Relaxed structures from a DFT study of the etch step (*Si)2(*SiBr)SiBr + Br(g) → (*Si)(*SiBr)SiBr2 + *Si• (Br• breaking the Si-Si back bond) on Si(100)-(2×1), with one Br on each dimer atom

They can include metastable forms and reference structures, such as a clean host or a free molecule. Learned potentials proposed many of the starting structures, and made any amorphous part.

A slab (Br9H16Si56), relaxed in r2SCAN+rVV10 with the first 32 atoms held:
81
Lattice="10.8715 0 0 0 10.8715 0 0 0 27.5" pbc="T T F"
H 0.806 0.806 6.004
H 6.24 0.804 6
H 1.912 1.912 6.004
H 7.349 1.914 6
H 3.524 3.524 6.004
H 8.958 3.522 6
H 4.63 4.63 6.004
H 10.067 4.632 6
H 0.804 6.24 6
H 6.242 6.242 6.004
H 1.914 7.349 6
H 7.348 7.348 6.004
H 3.522 8.958 6
H 8.959 8.959 6.004
H 4.632 10.067 6
H 10.066 10.066 6.004
Si 0 0 6.927
Si 5.436 0 6.927
Si 2.718 2.718 6.927
Si 8.154 2.718 6.927
Si 0 5.436 6.927
Si 5.436 5.436 6.927
Si 2.718 8.154 6.927
Si 8.154 8.154 6.927
Si 4.077 1.359 8.286
Si 9.513 1.359 8.286
Si 1.359 4.077 8.286
Si 6.795 4.077 8.286
Si 4.077 6.795 8.286
Si 9.513 6.795 8.286
Si 1.359 9.513 8.286
Si 6.795 9.513 8.286
Si 8.136 0.015 9.639
Si 10.857 2.736 9.639
Si 2.701 5.453 9.635
Si 0.026 8.129 9.637
Si 5.419 8.17 9.635
Si 2.743 10.845 9.637
Si 5.46 2.701 9.654
Si 8.171 5.411 9.653
Si 1.362 1.348 10.924
Si 9.524 9.51 10.924
Si 4.073 4.099 10.953
Si 6.772 6.799 10.953
Si 6.787 1.341 11.076
Si 9.531 4.084 11.076
Si 1.378 6.795 11.064
Si 4.076 9.494 11.064
Si 2.724 2.701 12.246
Si 8.171 8.148 12.246
Si 0.025 10.847 12.25
Si 5.408 5.463 12.297
Si 8.162 2.709 12.432
Si 0.04 5.44 12.47
Si 2.728 8.143 12.467
Si 5.432 10.832 12.47
Si 9.579 1.292 13.686
Si 4.014 1.385 13.712
Si 1.448 4.004 13.728
Si 6.74 4.132 13.694
Si 9.486 6.857 13.712
Si 6.867 9.423 13.728
Si 1.315 9.556 13.8
Si 4.027 6.845 14.08
Si 0.481 2.225 14.912
Si 4.999 3.139 14.911
Si 7.733 5.873 14.91
Si 8.646 10.391 14.912
Si 2.196 0.546 14.957
Si 3.271 4.786 15.009
Si 6.085 7.6 15.009
Si 10.325 8.675 14.957
Br 2.838 8.033 15.785
Br 8.174 0.106 16.995
Br 5.616 2.598 16.967
Br 10.765 2.698 16.995
Br 8.274 5.256 16.967
Br 2.679 0.273 17.113
Br 10.598 8.193 17.113
Br 2.772 4.914 17.174
Br 5.957 8.1 17.174

A slab (Br9H16Si56, net moment 1 μB), relaxed in r2SCAN+rVV10 with the first 32 atoms held:
81
Lattice="10.8715 0 0 0 10.8715 0 0 0 27.5" pbc="T T F"
H 0.806 0.806 6.004
H 6.24 0.804 6
H 1.912 1.912 6.004
H 7.349 1.914 6
H 3.524 3.524 6.004
H 8.958 3.522 6
H 4.63 4.63 6.004
H 10.067 4.632 6
H 0.804 6.24 6
H 6.242 6.242 6.004
H 1.914 7.349 6
H 7.348 7.348 6.004
H 3.522 8.958 6
H 8.959 8.959 6.004
H 4.632 10.067 6
H 10.066 10.066 6.004
Si 0 0 6.927
Si 5.436 0 6.927
Si 2.718 2.718 6.927
Si 8.154 2.718 6.927
Si 0 5.436 6.927
Si 5.436 5.436 6.927
Si 2.718 8.154 6.927
Si 8.154 8.154 6.927
Si 4.077 1.359 8.286
Si 9.513 1.359 8.286
Si 1.359 4.077 8.286
Si 6.795 4.077 8.286
Si 4.077 6.795 8.286
Si 9.513 6.795 8.286
Si 1.359 9.513 8.286
Si 6.795 9.513 8.286
Si 8.133 0.018 9.643
Si 5.453 2.695 9.642
Si 10.853 2.74 9.642
Si 8.18 5.413 9.646
Si 2.696 5.458 9.644
Si 0.025 8.125 9.644
Si 5.413 8.18 9.638
Si 2.734 10.856 9.641
Si 1.351 1.356 10.93
Si 4.064 4.068 10.923
Si 6.792 6.801 10.918
Si 9.512 9.502 10.92
Si 6.791 1.357 11.072
Si 9.537 4.09 11.082
Si 1.369 6.797 11.086
Si 4.07 9.514 11.067
Si 5.433 5.424 12.227
Si 8.154 8.147 12.249
Si 10.869 10.852 12.246
Si 2.702 2.719 12.258
Si 8.168 2.72 12.443
Si 5.423 0 12.469
Si 0.027 5.442 12.508
Si 2.729 8.155 12.48
Si 9.56 1.282 13.697
Si 4.004 1.435 13.727
Si 6.765 4.163 13.676
Si 4.156 6.721 13.741
Si 9.468 6.877 13.742
Si 6.839 9.438 13.712
Si 1.297 9.578 13.749
Si 1.434 3.995 13.776
Si 0.459 2.185 14.937
Si 5.032 3.208 14.902
Si 7.673 5.94 14.925
Si 5.961 7.63 14.947
Si 8.614 10.38 14.919
Si 2.211 0.517 14.956
Si 10.33 8.703 14.959
Si 3.159 4.796 15.187
Br 2.318 6.992 15.775
Br 5.867 2.489 16.822
Br 10.562 2.595 16.979
Br 8.179 5.428 17.024
Br 8.074 10.77 17.035
Br 2.751 10.855 17.045
Br 5.493 8.088 17.068
Br 10.598 8.338 17.15
Br 2.833 4.128 17.334

A slab (Br9H16Si56, net moment 1 μB), relaxed in r2SCAN+rVV10 with the first 32 atoms held:
81
Lattice="10.8715 0 0 0 10.8715 0 0 0 27.5" pbc="T T F"
H 0.806 0.806 6.004
H 6.24 0.804 6
H 1.912 1.912 6.004
H 7.349 1.914 6
H 3.524 3.524 6.004
H 8.958 3.522 6
H 4.63 4.63 6.004
H 10.067 4.632 6
H 0.804 6.24 6
H 6.242 6.242 6.004
H 1.914 7.349 6
H 7.348 7.348 6.004
H 3.522 8.958 6
H 8.959 8.959 6.004
H 4.632 10.067 6
H 10.066 10.066 6.004
Si 0 0 6.927
Si 5.436 0 6.927
Si 2.718 2.718 6.927
Si 8.154 2.718 6.927
Si 0 5.436 6.927
Si 5.436 5.436 6.927
Si 2.718 8.154 6.927
Si 8.154 8.154 6.927
Si 4.077 1.359 8.286
Si 9.513 1.359 8.286
Si 1.359 4.077 8.286
Si 6.795 4.077 8.286
Si 4.077 6.795 8.286
Si 9.513 6.795 8.286
Si 1.359 9.513 8.286
Si 6.795 9.513 8.286
Si 8.132 0.022 9.642
Si 5.457 2.696 9.644
Si 10.851 2.739 9.642
Si 8.176 5.414 9.642
Si 2.696 5.458 9.643
Si 0.022 8.133 9.644
Si 5.414 8.175 9.642
Si 2.74 10.849 9.643
Si 1.358 1.357 10.921
Si 4.073 4.076 10.923
Si 6.794 6.794 10.919
Si 9.51 9.514 10.923
Si 6.795 1.357 11.077
Si 9.515 4.076 11.076
Si 1.36 6.795 11.079
Si 4.078 9.512 11.077
Si 0.002 0.001 12.248
Si 2.716 2.712 12.245
Si 5.435 5.436 12.239
Si 8.152 8.153 12.241
Si 8.155 2.719 12.474
Si 10.87 5.437 12.476
Si 2.719 8.155 12.478
Si 5.438 10.869 12.476
Si 9.571 1.291 13.729
Si 4.018 1.425 13.724
Si 1.428 4.016 13.725
Si 6.732 4.145 13.717
Si 4.144 6.728 13.722
Si 9.446 6.863 13.721
Si 6.86 9.442 13.726
Si 1.294 9.579 13.73
Si 2.228 0.501 14.941
Si 0.514 2.207 14.932
Si 4.942 3.221 14.931
Si 3.233 4.926 14.933
Si 7.653 5.937 14.933
Si 5.942 7.642 14.938
Si 10.372 8.652 14.943
Si 8.66 10.357 14.941
Br 5.463 2.709 17.024
Br 2.672 5.382 17.023
Br 8.201 5.411 17.011
Br 0.018 8.109 17.027
Br 5.412 8.133 17.035
Br 8.124 10.85 17.037
Br 2.742 10.853 17.034
Br 10.765 2.609 17.056
Br 0.026 4.571 19.335

A slab (Br9H16Si56, net moment 1 μB), relaxed in r2SCAN+rVV10 with the first 32 atoms held:
81
Lattice="10.8715 0 0 0 10.8715 0 0 0 27.5" pbc="T T F"
H 0.806 0.806 6.004
H 6.24 0.804 6
H 1.912 1.912 6.004
H 7.349 1.914 6
H 3.524 3.524 6.004
H 8.958 3.522 6
H 4.63 4.63 6.004
H 10.067 4.632 6
H 0.804 6.24 6
H 6.242 6.242 6.004
H 1.914 7.349 6
H 7.348 7.348 6.004
H 3.522 8.958 6
H 8.959 8.959 6.004
H 4.632 10.067 6
H 10.066 10.066 6.004
Si 0 0 6.927
Si 5.436 0 6.927
Si 2.718 2.718 6.927
Si 8.154 2.718 6.927
Si 0 5.436 6.927
Si 5.436 5.436 6.927
Si 2.718 8.154 6.927
Si 8.154 8.154 6.927
Si 4.077 1.359 8.286
Si 9.513 1.359 8.286
Si 1.359 4.077 8.286
Si 6.795 4.077 8.286
Si 4.077 6.795 8.286
Si 9.513 6.795 8.286
Si 1.359 9.513 8.286
Si 6.795 9.513 8.286
Si 8.133 0.018 9.643
Si 5.453 2.694 9.641
Si 10.854 2.74 9.643
Si 8.181 5.412 9.644
Si 2.695 5.459 9.644
Si 0.025 8.124 9.643
Si 5.412 8.181 9.64
Si 2.734 10.855 9.642
Si 1.351 1.356 10.931
Si 4.064 4.066 10.922
Si 6.796 6.803 10.912
Si 9.512 9.502 10.919
Si 6.789 1.357 11.073
Si 9.536 4.09 11.081
Si 1.368 6.797 11.086
Si 4.069 9.515 11.072
Si 5.441 5.422 12.217
Si 8.155 8.147 12.247
Si 10.87 10.85 12.246
Si 2.7 2.721 12.26
Si 8.168 2.719 12.443
Si 5.42 0.005 12.473
Si 0.025 5.443 12.507
Si 2.728 8.153 12.485
Si 9.557 1.279 13.695
Si 4.003 1.445 13.735
Si 6.768 4.167 13.674
Si 4.166 6.714 13.721
Si 9.469 6.88 13.742
Si 6.835 9.437 13.709
Si 1.428 3.994 13.776
Si 1.299 9.58 13.753
Si 0.452 2.184 14.937
Si 5.031 3.226 14.905
Si 7.675 5.945 14.924
Si 5.957 7.627 14.944
Si 8.61 10.378 14.917
Si 2.21 0.521 14.961
Si 10.331 8.707 14.96
Si 3.137 4.797 15.204
Br 2.307 6.947 15.827
Br 5.885 2.513 16.819
Br 10.524 2.587 16.97
Br 8.187 5.447 17.026
Br 2.756 10.849 17.046
Br 8.053 10.757 17.031
Br 5.482 8.08 17.064
Br 10.603 8.359 17.153
Br 2.805 4.046 17.326

A slab (Br9H16Si56, net moment 1 μB), relaxed in r2SCAN+rVV10 with the first 32 atoms held:
81
Lattice="10.8715 0 0 0 10.8715 0 0 0 27.5" pbc="T T F"
H 0.806 0.806 6.004
H 6.24 0.804 6
H 1.912 1.912 6.004
H 7.35 1.914 6
H 3.524 3.524 6.004
H 8.958 3.522 6
H 4.63 4.63 6.004
H 10.067 4.632 6
H 0.804 6.24 6
H 6.242 6.242 6.004
H 7.348 7.348 6.004
H 1.914 7.35 6
H 3.522 8.958 6
H 8.959 8.959 6.004
H 4.632 10.067 6
H 10.066 10.066 6.004
Si 0 0 6.927
Si 5.436 0 6.927
Si 2.718 2.718 6.927
Si 8.154 2.718 6.927
Si 0 5.436 6.927
Si 5.436 5.436 6.927
Si 2.718 8.154 6.927
Si 8.154 8.154 6.927
Si 4.077 1.359 8.286
Si 9.513 1.359 8.286
Si 1.359 4.077 8.286
Si 6.795 4.077 8.286
Si 4.077 6.795 8.286
Si 9.513 6.795 8.286
Si 1.359 9.513 8.286
Si 6.795 9.513 8.286
Si 8.136 0.021 9.643
Si 5.459 2.701 9.641
Si 10.845 2.741 9.639
Si 8.17 5.42 9.642
Si 2.696 5.458 9.644
Si 0.029 8.129 9.644
Si 5.414 8.172 9.642
Si 2.741 10.845 9.645
Si 1.352 1.36 10.915
Si 4.087 4.09 10.922
Si 6.798 6.803 10.931
Si 9.524 9.514 10.92
Si 6.797 1.364 11.073
Si 9.511 4.085 11.069
Si 1.357 6.785 11.087
Si 4.064 9.488 11.082
Si 0.007 0 12.248
Si 2.731 2.716 12.222
Si 8.174 8.156 12.246
Si 5.434 5.453 12.259
Si 5.435 10.857 12.443
Si 8.151 2.733 12.471
Si 0 5.425 12.483
Si 2.712 8.127 12.508
Si 9.588 1.317 13.711
Si 3.989 1.387 13.675
Si 1.436 3.991 13.728
Si 6.713 4.15 13.73
Si 6.873 9.467 13.697
Si 1.275 9.556 13.742
Si 4.16 6.723 13.777
Si 9.446 6.856 13.751
Si 2.211 0.478 14.925
Si 0.526 2.195 14.946
Si 4.936 3.122 14.903
Si 5.971 7.698 14.938
Si 8.646 10.414 14.918
Si 7.636 5.942 14.958
Si 10.319 8.695 14.96
Si 3.357 5.007 15.196
Br 1.188 5.85 15.797
Br 5.65 2.275 16.819
Br 8.265 0.096 17.033
Br 8.173 5.395 17.044
Br 5.569 8.478 16.978
Br 2.716 10.836 17.024
Br 0.077 2.671 17.067
Br 10.672 8.422 17.152
Br 4.065 5.334 17.332

A slab (Br9H16Si56, net moment 1 μB), relaxed in r2SCAN+rVV10 with the first 32 atoms held:
81
Lattice="10.8715 0 0 0 10.8715 0 0 0 27.5" pbc="T T F"
H 0.806 0.806 6.004
H 6.24 0.804 6
H 1.912 1.912 6.004
H 7.349 1.914 6
H 3.524 3.524 6.004
H 8.958 3.522 6
H 4.63 4.63 6.004
H 10.067 4.632 6
H 0.804 6.24 6
H 6.242 6.242 6.004
H 1.914 7.349 6
H 7.348 7.348 6.004
H 3.522 8.958 6
H 8.959 8.959 6.004
H 4.632 10.067 6
H 10.066 10.066 6.004
Si 0 0 6.927
Si 5.436 0 6.927
Si 2.718 2.718 6.927
Si 8.154 2.718 6.927
Si 0 5.436 6.927
Si 5.436 5.436 6.927
Si 2.718 8.154 6.927
Si 8.154 8.154 6.927
Si 4.077 1.359 8.286
Si 9.513 1.359 8.286
Si 1.359 4.077 8.286
Si 6.795 4.077 8.286
Si 4.077 6.795 8.286
Si 9.513 6.795 8.286
Si 1.359 9.513 8.286
Si 6.795 9.513 8.286
Si 8.133 0.019 9.643
Si 5.453 2.694 9.641
Si 10.854 2.74 9.643
Si 8.181 5.412 9.644
Si 2.695 5.459 9.644
Si 0.025 8.124 9.643
Si 5.412 8.182 9.639
Si 2.734 10.855 9.642
Si 1.351 1.356 10.931
Si 4.064 4.066 10.921
Si 6.796 6.803 10.912
Si 9.512 9.502 10.919
Si 6.789 1.358 11.073
Si 9.536 4.09 11.081
Si 1.368 6.797 11.086
Si 4.069 9.516 11.072
Si 5.441 5.422 12.216
Si 8.155 8.147 12.247
Si 10.87 10.85 12.246
Si 2.7 2.721 12.26
Si 8.168 2.719 12.443
Si 5.42 0.006 12.474
Si 0.025 5.443 12.507
Si 2.727 8.153 12.485
Si 9.557 1.279 13.694
Si 4.003 1.446 13.735
Si 6.768 4.167 13.674
Si 4.167 6.714 13.719
Si 9.469 6.88 13.742
Si 6.835 9.437 13.709
Si 1.428 3.994 13.776
Si 1.299 9.58 13.753
Si 0.451 2.184 14.937
Si 5.031 3.227 14.906
Si 7.675 5.945 14.924
Si 5.956 7.627 14.944
Si 8.609 10.378 14.917
Si 2.21 0.521 14.961
Si 10.33 8.707 14.96
Si 3.136 4.795 15.205
Br 2.308 6.945 15.829
Br 5.886 2.513 16.818
Br 10.522 2.588 16.969
Br 8.187 5.448 17.026
Br 2.755 10.848 17.046
Br 8.053 10.758 17.031
Br 5.483 8.081 17.064
Br 10.602 8.36 17.153
Br 2.802 4.041 17.326
